Relaxed point defects in Ca2MgO3 (P-3m1)

Each is one defect in a periodic cell, named by the atoms that it adds and removes. Nearby atoms may have rearranged, and its site needn't be the most stable one. Unless it was free, the lattice is the bulk crystal's, which may come from another functional.

One Mg vacancy (Ca18Mg8O27, charge +4), loosely relaxed in r2SCAN:
53
Lattice="-9.7709 0 0 -4.8854 -8.4618 0 -4.8854 2.8206 7.999" pbc="T T T"
Mg -11.078 -8.397 0.025
Mg -9.779 -5.672 0.021
Mg -3.136 -5.404 0.004
Mg -11.367 -2.783 0.004
Mg -3.183 -0.016 0.011
Mg -6.661 -5.64 0.086
Mg -8.197 -3.083 0.119
O -13.075 -7.451 0.844
O -6.589 -1.821 1.034
O -3.268 -1.883 1.144
O -9.784 -7.505 1.215
O -6.694 -7.418 1.229
O -8.158 -4.755 1.23
O -11.402 -4.738 1.176
O -4.883 -4.683 1.153
O -9.737 -2.098 1.185
Ca -14.719 -6.579 2.52
Ca -11.381 -0.952 2.467
Ca -8.182 -0.992 2.502
Ca -6.508 -3.755 2.589
Ca -13.028 -3.747 2.598
Ca -4.881 -0.961 2.588
Ca -11.38 -6.559 2.651
Ca -8.201 -6.596 2.68
Ca -9.809 -3.823 2.653
O -9.792 -0.032 3.926
O -6.545 -0.01 3.948
O -16.295 -5.664 4.042
O -13.029 -5.672 3.962
O -11.389 -2.849 4.046
O -8.151 -2.832 4.017
O -4.897 -2.831 3.986
O -9.773 -5.665 4.136
O -13.057 0.004 4.064
Ca -11.341 0.851 5.317
Ca -14.623 -4.71 5.386
Ca -8.074 -4.641 5.361
Ca -13.04 -1.907 5.408
Ca -9.787 -1.869 5.367
Ca -6.497 -1.882 5.394
Ca -8.203 0.898 5.358
Ca -5.003 0.88 5.42
Ca -11.426 -4.754 5.491
O -16.246 -3.796 6.836
O -8.169 -0.962 6.8
O -14.635 -0.939 6.849
O -6.68 1.773 6.775
O -9.834 1.862 6.793
O -13.009 -3.778 6.863
O -11.431 -0.979 6.851
O -9.566 -3.798 7.057
O -18.927 -5.005 7.808
Mg -9.801 0 7.973
